Relaxed structures from a DFT study of Al on Re's site paired with one Re vacancy in Re2Al (I4/mmm)

They can include metastable forms and reference structures, such as a clean host or a free molecule. Learned potentials proposed many of the starting structures, and made any amorphous part.

A periodic cell (Al33Re62), relaxed in r2SCAN:
95
Lattice="0 -11.9363 0 -11.9363 0 0 -5.9681 -5.9681 -9.5668" pbc="T T T"
Al -9.015 -17.85 -9.556
Al -17.889 -14.9 -9.553
Al -11.951 -14.905 -9.563
Al -14.911 -11.956 -9.554
Al -11.957 -11.96 -9.552
Al -17.848 -9.016 -9.557
Al -9.021 -9.02 -9.551
Al -17.811 -17.806 -9.519
Al -14.91 -14.908 -9.531
Al -17.873 -11.972 -9.541
Re -7.45 -7.451 -8.055
Re -7.465 -16.419 -7.963
Re -7.455 -10.451 -7.971
Re -16.418 -7.466 -7.978
Re -13.409 -7.467 -7.964
Re -10.444 -7.46 -7.983
Re -16.366 -16.37 -7.886
Re -13.449 -16.385 -7.897
Re -10.454 -16.412 -7.946
Re -16.378 -13.456 -7.874
Re -13.455 -13.456 -7.884
Re -10.448 -13.417 -7.945
Re -7.457 -13.417 -7.944
Re -16.409 -10.461 -7.944
Re -13.415 -10.454 -7.937
Re -10.46 -10.463 -7.936
Re -11.921 -14.921 -6.412
Re -8.954 -14.921 -6.414
Re -5.99 -14.911 -6.395
Re -14.93 -11.922 -6.377
Re -11.935 -11.943 -6.365
Re -8.95 -11.932 -6.4
Re -5.972 -11.925 -6.356
Re -14.918 -8.951 -6.423
Re -11.927 -8.947 -6.402
Re -8.943 -8.941 -6.434
Re -5.976 -8.943 -6.429
Re -14.916 -6.002 -6.44
Re -11.918 -5.989 -6.397
Re -8.946 -5.983 -6.423
Re -5.977 -5.984 -6.413
Al -13.411 -4.506 -4.857
Al -4.433 -4.445 -4.883
Al -13.469 -13.46 -4.84
Re -4.434 -13.511 -4.766
Al -10.438 -13.429 -4.773
Al -7.505 -13.423 -4.781
Al -13.412 -10.411 -4.785
Al -10.446 -10.445 -4.783
Al -7.474 -10.416 -4.801
Al -4.478 -10.395 -4.792
Al -13.427 -7.477 -4.783
Al -10.426 -7.468 -4.799
Al -7.458 -7.465 -4.8
Al -4.483 -7.469 -4.799
Al -10.439 -4.478 -4.783
Al -7.494 -4.501 -4.802
Re -11.948 -11.944 -3.154
Re -8.948 -11.918 -3.166
Re -5.967 -11.92 -3.22
Re -3.003 -11.902 -3.166
Re -8.952 -8.951 -3.183
Re -5.973 -8.951 -3.178
Re -11.917 -8.947 -3.171
Re -2.993 -8.943 -3.151
Re -11.929 -5.975 -3.185
Re -8.953 -5.977 -3.188
Re -5.96 -5.96 -3.21
Re -2.993 -5.962 -3.186
Re -5.989 -3.001 -3.183
Re -11.981 -3.002 -3.135
Re -8.948 -2.997 -3.148
Al -3.005 -3.028 -3.136
Re -4.482 -1.478 -1.667
Re -10.43 -10.425 -1.605
Re -7.462 -10.43 -1.612
Re -4.495 -10.43 -1.607
Re -1.479 -10.418 -1.633
Re -10.431 -7.461 -1.619
Re -7.46 -7.458 -1.63
Re -1.48 -7.451 -1.628
Re -4.493 -7.448 -1.625
Re -10.433 -4.501 -1.616
Re -7.46 -4.502 -1.619
Re -4.5 -4.502 -1.616
Re -1.46 -4.498 -1.629
Re -10.43 -1.482 -1.644
Re -7.451 -1.479 -1.637
Al -1.485 -1.45 -1.544
Al -8.937 -11.923 -0.001
Al -5.981 -11.925 -0.009
Al -2.986 -8.93 0.001
Al -2.99 -5.978 -0.001
Al -8.933 -2.997 -0.005
Al -5.969 -2.996 -0.014

A periodic cell (Al33Re62), relaxed in r2SCAN:
95
Lattice="0 -11.9363 0 -11.9363 0 0 -5.9681 -5.9681 -9.5668" pbc="T T T"
Al -17.834 -17.865 -9.557
Al -17.896 -14.897 -9.56
Al -14.912 -14.91 -9.563
Al -11.939 -11.948 -9.552
Al -17.835 -9.014 -9.55
Al -11.958 -8.956 -9.565
Al -9 -9.008 -9.558
Al -9.01 -17.845 -9.547
Al -11.952 -14.914 -9.519
Al -8.965 -14.896 -9.55
Al -8.975 -11.959 -9.539
Re -13.472 -16.451 -7.951
Re -7.44 -16.427 -7.972
Re -7.464 -10.448 -7.961
Re -16.408 -7.455 -7.953
Re -10.439 -7.464 -7.964
Re -7.457 -7.461 -8.044
Re -16.395 -16.421 -7.932
Re -10.433 -16.417 -7.932
Re -16.408 -13.415 -7.935
Re -13.446 -13.398 -7.93
Re -10.463 -13.436 -7.888
Re -7.462 -13.416 -7.935
Re -10.449 -10.456 -7.933
Re -16.408 -10.448 -7.938
Re -13.45 -10.435 -7.945
Re -13.456 -7.457 -7.949
Al -12.017 -14.992 -6.394
Re -14.9 -14.915 -6.413
Re -8.916 -14.938 -6.395
Re -5.963 -14.924 -6.416
Re -14.934 -11.919 -6.371
Re -11.955 -11.904 -6.373
Re -5.971 -11.927 -6.393
Re -14.93 -8.944 -6.389
Re -11.943 -8.944 -6.423
Re -8.941 -8.944 -6.421
Re -5.977 -8.943 -6.419
Re -14.914 -5.965 -6.363
Re -11.937 -5.967 -6.433
Re -8.922 -5.994 -6.417
Re -5.97 -5.98 -6.409
Re -8.955 -11.929 -6.349
Re -10.519 -13.545 -4.808
Al -13.5 -13.369 -4.768
Al -7.416 -13.422 -4.78
Al -4.475 -13.433 -4.777
Al -13.453 -10.399 -4.781
Al -10.443 -10.393 -4.791
Al -7.449 -10.417 -4.791
Al -4.48 -10.437 -4.772
Al -10.44 -7.463 -4.802
Al -7.454 -7.469 -4.792
Al -4.49 -7.463 -4.79
Al -13.421 -7.442 -4.783
Al -10.387 -4.561 -4.815
Al -7.417 -4.506 -4.799
Al -4.446 -4.463 -4.784
Al -12.02 -3.131 -3.309
Re -11.921 -11.888 -3.187
Re -8.962 -11.927 -3.212
Re -5.973 -11.919 -3.161
Re -11.93 -8.939 -3.155
Re -8.951 -8.95 -3.17
Re -5.969 -8.949 -3.168
Re -3.001 -8.943 -3.161
Re -11.924 -5.965 -3.174
Re -8.938 -5.98 -3.186
Re -5.965 -5.971 -3.179
Re -2.98 -5.959 -3.189
Re -8.924 -3.003 -3.201
Re -5.972 -2.999 -3.153
Re -2.988 -11.925 -3.124
Re -2.95 -3.004 -3.131
Re -1.532 -4.493 -1.656
Re -10.478 -1.513 -1.718
Re -10.437 -10.432 -1.612
Re -7.47 -10.441 -1.621
Re -4.495 -10.421 -1.593
Re -1.497 -10.411 -1.631
Re -7.458 -7.46 -1.616
Re -4.481 -7.45 -1.622
Re -10.434 -7.45 -1.624
Re -1.506 -7.447 -1.634
Re -10.437 -4.48 -1.649
Re -7.458 -4.494 -1.617
Re -4.488 -4.497 -1.617
Re -7.475 -1.489 -1.644
Re -4.498 -1.491 -1.644
Al -1.462 -1.478 -1.592
Al -5.986 -11.93 -0.003
Al -11.932 -5.968 -0.002
Al -8.959 -5.965 -0.002
Al -8.965 -2.981 -0.018
Al -8.973 -0.025 -0.038
